Relaxed point defects in CsZnP (P63/mmc)

Each is one defect in a periodic cell, named by the atoms that it adds and removes. Nearby atoms may have rearranged, and its site needn't be the most stable one. Unless it was free, the lattice is the bulk crystal's, which may come from another functional.

P in place of one Cs atom (Cs17P19Zn18, charge -3, atomic moments summing to 0.5 μB), loosely relaxed in r2SCAN:
54
Lattice="0 0 11.6877 12.2849 0 0 6.1424 10.639 0" pbc="T T T"
Cs 10.411 3.305 0.032
Cs 14.135 3.283 0.035
Cs 12.295 7.127 0.002
Cs 8.064 7.372 0.021
Cs 16.504 7.371 0.021
Cs 9.925 10.595 0.037
Cs 14.643 10.6 0.042
P 6.156 10.631 1.076
Zn 4.12 4.692 2.745
Zn 8.158 4.697 2.746
Zn 1.792 1.027 2.756
Zn 10.495 1.023 2.756
Zn 6.138 1.202 2.77
P 4.032 2.315 2.784
P 8.239 2.321 2.777
P 10.226 5.897 2.768
P 14.341 5.893 2.781
P 6.139 5.953 2.752
Zn 6.141 8.534 2.763
P 12.28 9.458 2.845
Zn 12.281 4.75 2.936
Zn 10.255 8.247 2.963
Zn 14.308 8.246 2.976
P 12.278 2.479 3.418
P 8.281 9.377 3.433
P 16.281 9.377 3.428
Cs 6.147 3.543 5.745
Cs 4.173 0.121 5.777
Cs 8.12 0.134 5.769
Cs 2.182 3.592 5.791
Cs 10.097 3.592 5.792
Cs 4.175 6.936 5.767
Cs 8.14 6.934 5.779
Cs 12.292 7.105 5.816
Cs 12.283 0.013 5.858
P 2.067 1.205 8.594
P 10.228 1.205 8.601
P 6.146 8.261 8.584
Zn 12.288 2.35 8.686
P 12.293 4.735 8.748
P 10.232 8.295 8.711
P 14.352 8.294 8.697
Zn 8.16 9.485 8.664
Zn 16.416 9.487 8.663
P 6.15 1.193 8.792
Zn 4.093 2.372 8.77
Zn 8.204 2.374 8.775
P 4.102 4.739 8.827
P 8.2 4.738 8.847
Zn 6.153 5.925 8.776
Zn 10.242 5.927 8.779
Zn 14.346 5.926 8.767
Zn 12.294 9.474 8.77
Cs 6.129 3.519 11.62

P in place of one Zn atom (Cs18P19Zn17, charge +1), loosely relaxed in r2SCAN:
54
Lattice="0 0 11.6877 12.2849 0 0 6.1424 10.639 0" pbc="T T T"
Cs 8.212 0.001 0.029
Cs 12.283 0 0.044
Cs 6.142 3.539 0.045
Cs 10.241 3.545 0.047
Cs 14.328 3.549 0.043
Cs 4.102 7.089 0.041
Cs 8.181 7.089 0.036
Cs 12.283 7.079 0.015
Cs 10.218 10.634 0.019
Zn 2.041 1.173 2.922
Zn 6.139 1.173 2.921
Zn 10.238 1.173 2.916
P 4.089 2.352 2.923
P 8.188 2.353 2.93
P 12.281 2.355 2.934
Zn 4.085 4.714 2.917
Zn 8.187 4.715 2.919
Zn 12.28 4.716 2.919
P 6.136 5.898 2.925
P 10.234 5.901 2.916
P 14.325 5.901 2.922
Zn 6.137 8.262 2.919
Zn 10.227 8.261 2.907
Zn 14.333 8.262 2.92
P 8.183 9.449 2.912
P 12.281 9.446 2.875
P 16.378 9.449 2.921
Cs 12.294 0.025 5.807
Cs 10.272 3.545 5.821
Cs 14.3 3.539 5.822
Cs 6.14 3.553 5.813
Cs 4.098 7.085 5.809
Cs 8.176 7.083 5.805
Cs 12.277 7.121 5.78
Cs 10.258 10.617 5.773
Cs 14.312 10.62 5.78
P 1.983 1.241 8.633
P 10.318 1.247 8.617
P 12.288 4.658 8.682
P 10.248 8.29 8.742
P 6.145 1.175 8.76
Zn 4.114 2.426 8.772
Zn 8.177 2.427 8.761
P 8.18 4.748 8.796
P 4.119 4.75 8.798
Zn 6.15 5.928 8.765
Zn 10.194 5.915 8.775
Zn 14.386 5.913 8.773
P 6.147 8.275 8.779
P 14.329 8.288 8.754
Zn 8.157 9.45 8.773
Zn 12.289 9.462 8.759
Zn 16.423 9.451 8.77
P 12.283 2.365 9.193

Cs in place of one P atom (Cs19P17Zn18, charge +2, atomic moments summing to 0.6 μB), relaxed in r2SCAN:
54
Lattice="0 0 11.6877 12.2849 0 0 6.1424 10.639 0" pbc="T T T"
Zn 2.625 0.907 2.483
P 14.458 5.945 2.731
P 10.191 5.946 2.755
Zn 9.338 0.646 2.882
Zn 6.107 1.145 2.946
P 8.084 2.432 2.897
Zn 4.171 4.745 2.932
Zn 8.196 4.794 2.938
P 6.176 5.915 2.93
Zn 6.247 8.225 2.902
Zn 10.275 8.28 2.911
Zn 14.307 8.259 2.88
P 16.419 9.317 2.928
P 12.304 9.451 2.905
P 8.227 9.405 3.04
Cs 12.095 2.264 3.058
P 4.174 2.425 3.138
Zn 12.332 5.45 3.284
Cs 4.084 0.014 5.864
Cs 6.171 3.599 5.9
Cs 8.23 7.072 5.9
Cs 16.357 7.08 5.86
Cs 2.127 3.59 5.987
Cs 12.274 7.222 6.046
Cs 6.16 10.514 6.044
Cs 14.265 10.609 6.024
Cs 10.128 3.634 6.052
P 2.055 1.194 8.749
P 6.145 1.201 8.732
Zn 4.103 2.379 8.741
P 6.158 8.281 8.725
Zn 8.21 9.469 8.743
P 10.25 1.194 8.75
Zn 8.185 2.38 8.752
Zn 12.303 2.376 8.78
P 4.108 4.743 8.755
P 8.202 4.744 8.846
P 12.299 4.739 8.782
Zn 6.154 5.92 8.785
Zn 10.253 5.926 8.807
Zn 14.349 5.926 8.765
P 10.239 8.279 8.767
P 14.344 8.284 8.774
Zn 12.278 9.465 8.758
Zn 16.388 9.458 8.76
Cs 2.128 3.637 11.542
Cs 10.204 3.574 11.514
Cs 6.127 10.519 11.529
Cs 10.339 10.581 11.476
Cs 14.257 10.599 11.474
Cs 4.143 7.101 11.608
Cs 8.187 7.134 11.627
Cs 12.3 7.092 11.638
Cs 6.113 3.541 11.652

Cs in place of one P atom (Cs19P17Zn18, charge +4), relaxed in r2SCAN:
54
Lattice="0 0 11.6877 12.2849 0 0 6.1424 10.639 0" pbc="T T T"
Zn 2.897 0.711 2.921
Zn 9.372 0.701 2.92
Zn 6.136 1.129 2.922
Cs 12.262 2.25 2.922
P 4.2 2.449 2.926
P 8.08 2.445 2.93
Zn 4.166 4.77 2.92
Zn 8.124 4.767 2.92
Zn 12.29 5.628 2.92
P 6.146 5.94 2.917
P 10.129 5.937 2.908
P 14.448 5.943 2.927
Zn 6.143 8.245 2.92
Zn 10.282 8.275 2.918
Zn 14.285 8.278 2.92
P 8.188 9.344 2.916
P 16.382 9.344 2.916
P 12.284 9.452 2.916
Cs 6.144 3.56 5.934
Cs 4.101 7.096 5.929
Cs 8.194 7.093 5.925
Cs 2.132 3.598 6.033
Cs 10.158 3.605 6.035
Cs 12.292 7.156 6.033
Cs 10.301 10.61 6.044
Cs 14.278 10.608 6.045
Cs 6.152 10.534 6.061
P 2.055 1.196 8.767
P 6.147 1.196 8.764
P 10.242 1.194 8.758
Zn 4.115 2.379 8.766
Zn 8.179 2.375 8.76
Zn 12.291 2.378 8.769
P 4.106 4.741 8.765
P 8.192 4.739 8.765
P 12.292 4.741 8.764
Zn 6.149 5.923 8.767
Zn 10.236 5.93 8.764
Zn 14.347 5.931 8.762
P 6.148 8.283 8.763
P 10.238 8.28 8.759
P 14.341 8.281 8.764
Zn 8.205 9.46 8.761
Zn 12.289 9.465 8.765
Zn 16.374 9.458 8.762
Cs 2.127 3.6 11.5
Cs 10.154 3.596 11.489
Cs 12.281 7.156 11.493
Cs 6.139 10.535 11.464
Cs 10.292 10.606 11.485
Cs 14.27 10.607 11.481
Cs 6.142 3.555 11.597
Cs 4.097 7.093 11.6
Cs 8.187 7.094 11.598

Cs in place of one P atom (Cs19P17Zn18, charge +3, atomic moments summing to 0.3 μB), loosely relaxed in r2SCAN:
54
Lattice="0 0 11.6877 12.2849 0 0 6.1424 10.639 0" pbc="T T T"
Zn 2.646 0.89 2.541
Zn 9.318 0.645 2.863
Zn 6.111 1.141 2.939
P 8.08 2.433 2.867
Zn 4.201 4.708 2.918
Zn 8.153 4.771 2.903
Zn 12.33 5.565 2.873
P 6.161 5.938 2.918
P 10.169 5.933 2.934
Zn 6.217 8.254 2.908
Zn 10.284 8.29 2.932
Zn 14.301 8.259 2.919
P 16.4 9.318 2.926
P 12.306 9.45 2.876
P 14.484 5.926 2.962
P 8.227 9.394 2.993
Cs 12.113 2.205 3.129
P 4.172 2.407 3.137
Cs 6.182 3.584 5.935
Cs 4.128 7.091 5.922
Cs 8.198 7.081 5.929
Cs 10.257 10.625 5.907
Cs 2.12 3.599 6.01
Cs 12.298 7.169 6.001
Cs 14.277 10.618 6.026
Cs 10.114 3.651 6.078
Cs 6.178 10.49 6.074
P 2.061 1.196 8.742
P 6.144 1.196 8.74
P 10.25 1.199 8.735
Zn 12.305 2.379 8.748
P 4.114 4.741 8.742
P 10.242 8.281 8.748
Zn 12.284 9.468 8.745
Zn 4.111 2.377 8.751
Zn 8.179 2.376 8.769
P 8.198 4.74 8.831
P 12.298 4.745 8.757
Zn 6.154 5.922 8.775
Zn 10.247 5.933 8.782
Zn 14.357 5.928 8.761
P 6.159 8.281 8.781
P 14.345 8.283 8.752
Zn 8.212 9.467 8.766
Zn 16.388 9.457 8.765
Cs 10.207 3.567 11.521
Cs 12.289 7.16 11.497
Cs 10.296 10.602 11.49
Cs 14.269 10.614 11.458
Cs 6.094 3.537 11.618
Cs 2.131 3.618 11.566
Cs 4.098 7.085 11.614
Cs 8.208 7.114 11.621
Cs 6.137 10.559 11.553

Cs in place of one P atom (Cs19P17Zn18, charge -1, atomic moments summing to 0.2 μB), relaxed in r2SCAN:
54
Lattice="0 0 11.6877 12.2849 0 0 6.1424 10.639 0" pbc="T T T"
Cs 4.074 0.029 0.019
Cs 8.231 0.021 0.024
Cs 12.297 2.217 2.424
P 4.117 2.377 2.624
P 8.17 2.362 2.672
Zn 12.295 5.503 2.658
P 8.19 9.419 2.72
P 16.415 9.426 2.699
Zn 6.138 1.194 2.798
Zn 4.177 4.679 2.874
Zn 8.117 4.665 2.877
Zn 6.157 8.255 2.869
Zn 10.23 8.311 2.864
Zn 14.365 8.328 2.86
P 12.291 9.452 2.941
P 6.15 5.911 2.974
P 10.126 5.95 3.001
P 14.465 5.966 2.994
Zn 2.519 0.942 3.631
Zn 9.831 0.947 3.661
Cs 6.105 3.445 5.785
Cs 4.132 7.146 5.815
Cs 8.173 7.133 5.829
Cs 10.217 3.667 5.906
Cs 14.286 3.653 5.892
Cs 12.29 7.13 5.894
Cs 6.149 10.453 5.925
Cs 10.383 10.503 6.041
Cs 14.182 10.558 6.043
P 4.095 4.724 8.621
P 8.177 4.724 8.639
Zn 4.088 2.356 8.735
Zn 8.191 2.356 8.743
Zn 6.136 5.896 8.7
Zn 10.223 5.912 8.706
Zn 14.334 5.915 8.697
P 2.044 1.18 8.777
P 6.138 1.191 8.814
P 10.24 1.183 8.796
Zn 12.283 2.363 8.772
P 12.28 4.738 8.766
P 6.146 8.247 8.804
P 10.229 8.266 8.78
P 14.34 8.27 8.775
Zn 8.191 9.45 8.773
Zn 12.283 9.462 8.811
Zn 16.381 9.453 8.762
Cs 2.187 3.648 11.477
Cs 10.103 3.651 11.497
Cs 12.268 7.228 11.49
Cs 6.159 10.459 11.475
Cs 6.148 3.634 11.572
Cs 4.088 7.019 11.626
Cs 8.175 7.018 11.634

Zn in place of one P atom (Cs18P17Zn19, charge +1, atomic moments summing to 0.7 μB), relaxed in r2SCAN:
54
Lattice="0 0 11.6877 12.2849 0 0 6.1424 10.639 0" pbc="T T T"
Zn 2.251 1.103 2.917
Zn 6.14 1.14 2.917
Zn 10.038 1.1 2.915
Zn 12.28 2.235 2.91
P 4.154 2.369 2.912
P 8.127 2.365 2.91
Zn 4.137 4.704 2.911
Zn 8.141 4.698 2.918
Zn 12.287 5.075 2.918
P 6.141 5.907 2.91
P 10.171 5.897 2.907
P 14.393 5.902 2.914
Zn 6.133 8.248 2.919
Zn 10.249 8.286 2.915
Zn 14.316 8.284 2.918
P 8.17 9.418 2.917
P 12.281 9.429 2.91
P 16.383 9.415 2.904
Cs 4.095 0.007 5.868
Cs 8.189 0.005 5.863
Cs 6.145 3.544 5.859
Cs 2.078 3.56 5.873
Cs 10.205 3.559 5.873
Cs 4.107 7.091 5.861
Cs 8.184 7.088 5.867
Cs 12.287 7.123 5.903
Cs 6.137 10.592 5.881
P 4.106 4.738 8.75
P 14.342 8.287 8.75
P 2.055 1.192 8.753
P 6.15 1.194 8.753
P 10.244 1.191 8.753
Zn 4.103 2.375 8.759
Zn 8.198 2.375 8.761
Zn 12.292 2.375 8.763
P 8.195 4.738 8.758
P 12.293 4.74 8.753
Zn 6.15 5.92 8.763
Zn 10.242 5.92 8.757
Zn 14.345 5.922 8.759
P 6.15 8.28 8.753
P 10.243 8.286 8.755
Zn 8.198 9.468 8.756
Zn 12.293 9.476 8.762
Zn 16.387 9.468 8.761
Cs 4.099 0.006 11.633
Cs 8.192 0.006 11.634
Cs 6.143 3.544 11.641
Cs 2.085 3.565 11.624
Cs 10.21 3.557 11.627
Cs 4.103 7.089 11.635
Cs 8.178 7.089 11.635
Cs 12.286 7.124 11.596
Cs 6.144 10.589 11.614

Zn in place of one P atom (Cs18P17Zn19, charge +3), relaxed in r2SCAN:
54
Lattice="0 0 11.6877 12.2849 0 0 6.1424 10.639 0" pbc="T T T"
Zn 2.514 0.894 2.921
Zn 9.757 0.89 2.923
Zn 6.139 1.148 2.922
P 4.142 2.408 2.928
P 8.138 2.409 2.913
Zn 12.308 2.445 2.918
Zn 4.128 4.744 2.922
Zn 8.145 4.743 2.921
Zn 12.28 5.25 2.921
P 6.138 5.894 2.922
P 10.155 5.936 2.918
P 14.402 5.937 2.927
Zn 6.14 8.202 2.922
Zn 10.291 8.309 2.922
Zn 14.28 8.307 2.922
P 8.164 9.358 2.929
P 16.403 9.361 2.91
P 12.285 9.468 2.922
Cs 6.15 3.542 5.917
Cs 4.103 7.092 5.926
Cs 8.187 7.084 5.932
Cs 2.078 3.562 5.956
Cs 10.206 3.568 5.96
Cs 12.289 7.138 5.982
Cs 6.143 10.599 5.96
Cs 10.28 10.619 5.988
Cs 14.303 10.62 5.99
P 2.053 1.191 8.765
P 6.148 1.189 8.765
P 10.246 1.19 8.766
Zn 4.106 2.37 8.767
Zn 8.192 2.368 8.767
Zn 12.292 2.372 8.763
P 4.101 4.733 8.756
P 8.198 4.731 8.774
P 12.292 4.734 8.765
Zn 6.149 5.918 8.763
Zn 10.245 5.921 8.77
Zn 14.339 5.923 8.764
P 6.148 8.285 8.767
P 10.24 8.279 8.767
P 14.342 8.28 8.766
Zn 8.199 9.462 8.765
Zn 12.291 9.462 8.763
Zn 16.384 9.462 8.77
Cs 10.27 10.619 11.545
Cs 14.292 10.618 11.541
Cs 6.137 3.543 11.614
Cs 2.082 3.567 11.57
Cs 10.21 3.562 11.575
Cs 4.098 7.084 11.603
Cs 8.183 7.088 11.602
Cs 12.282 7.137 11.55
Cs 6.146 10.6 11.571

Zn in place of one P atom (Cs18P17Zn19, charge -1), loosely relaxed in r2SCAN:
54
Lattice="0 0 11.6877 12.2849 0 0 6.1424 10.639 0" pbc="T T T"
Cs 4.089 0.014 0.006
Cs 8.217 0.005 0.017
Cs 12.284 7.094 0.013
Cs 6.158 10.561 0.015
Zn 2.172 1.223 2.76
Zn 10.125 1.187 2.806
Zn 12.275 2.24 2.803
P 10.201 5.869 2.84
P 14.361 5.873 2.827
Zn 6.14 1.142 2.921
P 8.109 2.338 2.916
P 4.177 2.355 2.904
Zn 4.125 4.702 2.913
Zn 8.158 4.687 2.923
P 6.143 5.91 2.92
Zn 14.331 8.24 2.916
Zn 6.13 8.267 2.941
Zn 10.215 8.256 2.908
P 12.272 9.402 2.906
P 8.185 9.448 3.01
P 16.349 9.423 3.006
Zn 12.297 4.871 3.156
Cs 4.099 0.019 5.797
Cs 12.262 0.064 5.79
Cs 2.108 3.534 5.825
Cs 10.17 3.505 5.822
Cs 6.137 3.565 5.827
Cs 4.089 7.074 5.829
Cs 8.186 7.087 5.841
Cs 14.301 10.638 5.8
Cs 12.267 7.092 5.858
P 12.296 4.738 8.741
P 6.151 8.292 8.715
Zn 16.389 9.474 8.739
P 2.058 1.198 8.751
P 6.155 1.2 8.764
P 10.246 1.192 8.765
Zn 4.107 2.381 8.766
Zn 8.201 2.378 8.766
Zn 12.293 2.375 8.761
P 4.113 4.748 8.775
P 8.204 4.746 8.769
Zn 6.155 5.93 8.76
Zn 10.251 5.924 8.76
Zn 14.341 5.924 8.764
P 10.245 8.292 8.768
P 14.341 8.289 8.751
Zn 8.196 9.478 8.756
Zn 12.293 9.473 8.753
Cs 2.086 3.589 11.651
Cs 6.159 3.557 11.685
Cs 10.237 3.564 11.678
Cs 8.168 7.103 11.674
Cs 16.397 7.13 11.67

Zn in place of one P atom (Cs18P17Zn19, charge +2, atomic moments summing to 0.5 μB), loosely relaxed in r2SCAN:
54
Lattice="0 0 11.6877 12.2849 0 0 6.1424 10.639 0" pbc="T T T"
Zn 2.328 1.055 2.928
Zn 6.141 1.126 2.919
Zn 9.967 1.055 2.922
Zn 12.279 2.172 2.928
P 4.163 2.37 2.928
P 8.121 2.365 2.921
Zn 4.144 4.707 2.917
Zn 8.133 4.701 2.925
Zn 12.286 5.187 2.923
P 6.14 5.909 2.921
P 10.156 5.907 2.918
P 14.406 5.913 2.928
Zn 6.129 8.242 2.919
Zn 10.258 8.295 2.917
Zn 14.304 8.293 2.926
P 8.167 9.409 2.925
P 12.28 9.431 2.92
P 16.383 9.408 2.917
Cs 6.148 3.537 5.887
Cs 2.075 3.56 5.902
Cs 10.214 3.565 5.904
Cs 4.102 7.096 5.89
Cs 8.186 7.085 5.891
Cs 12.289 7.138 5.945
Cs 6.141 10.61 5.921
Cs 10.263 10.635 5.913
Cs 14.323 10.632 5.911
Zn 4.109 2.375 8.748
Zn 16.385 9.47 8.745
P 2.057 1.197 8.764
P 6.149 1.19 8.766
P 10.243 1.196 8.765
Zn 8.191 2.373 8.771
Zn 12.293 2.375 8.773
P 4.101 4.739 8.757
P 8.199 4.736 8.772
P 12.293 4.737 8.765
Zn 6.15 5.919 8.772
Zn 10.244 5.925 8.752
Zn 14.342 5.927 8.769
P 6.15 8.287 8.765
P 10.24 8.286 8.766
P 14.345 8.287 8.767
Zn 8.2 9.47 8.78
Zn 12.294 9.471 8.779
Cs 6.14 3.537 11.647
Cs 2.076 3.567 11.625
Cs 10.215 3.558 11.627
Cs 4.1 7.086 11.642
Cs 8.181 7.094 11.64
Cs 12.285 7.14 11.585
Cs 6.144 10.608 11.606
Cs 10.255 10.629 11.614
Cs 14.308 10.633 11.618

Zn in place of one Cs atom (Cs17P18Zn19, charge +1), relaxed in r2SCAN:
54
Lattice="0 0 11.6877 12.2849 0 0 6.1424 10.639 0" pbc="T T T"
Zn 18.405 10.626 2.288
Zn 12.26 4.782 2.839
Zn 6.116 1.152 2.875
P 12.257 2.306 2.947
P 4.117 2.368 2.918
P 8.117 2.368 2.908
Zn 4.06 4.708 2.868
Zn 8.162 4.71 2.863
P 6.11 5.845 2.9
P 10.197 5.873 2.853
P 14.319 5.881 2.852
Zn 10.294 8.198 2.852
Zn 14.224 8.207 2.851
P 16.373 9.448 2.926
P 8.141 9.45 2.931
P 12.256 9.455 2.866
Zn 2.145 1.227 2.971
Zn 10.087 1.222 2.968
Zn 6.115 8.122 2.959
Cs 6.122 3.536 5.851
Cs 10.222 3.575 5.87
Cs 14.304 3.573 5.87
Cs 8.205 7.065 5.866
Cs 12.266 7.079 5.885
Cs 16.328 7.07 5.867
Cs 10.247 10.604 5.872
Cs 14.285 10.607 5.873
Cs 18.407 10.621 5.959
P 2.041 1.187 8.647
P 6.124 1.186 8.743
P 10.214 1.188 8.658
Zn 12.271 2.335 8.745
Zn 4.076 2.371 8.714
Zn 8.173 2.371 8.717
Zn 6.124 5.916 8.723
P 6.129 8.268 8.659
P 10.215 8.281 8.747
Zn 8.149 9.474 8.742
Zn 16.395 9.474 8.75
P 4.075 4.733 8.755
P 8.174 4.733 8.76
P 12.267 4.721 8.755
Zn 10.22 5.915 8.764
Zn 14.314 5.917 8.774
P 14.325 8.284 8.751
Zn 12.269 9.464 8.775
Cs 3.945 0.002 11.593
Cs 8.285 0.005 11.597
Cs 10.265 3.414 11.599
Cs 14.253 3.412 11.598
Cs 6.116 3.536 11.612
Cs 12.262 7.08 11.57
Cs 4.147 7.184 11.597
Cs 8.091 7.188 11.595
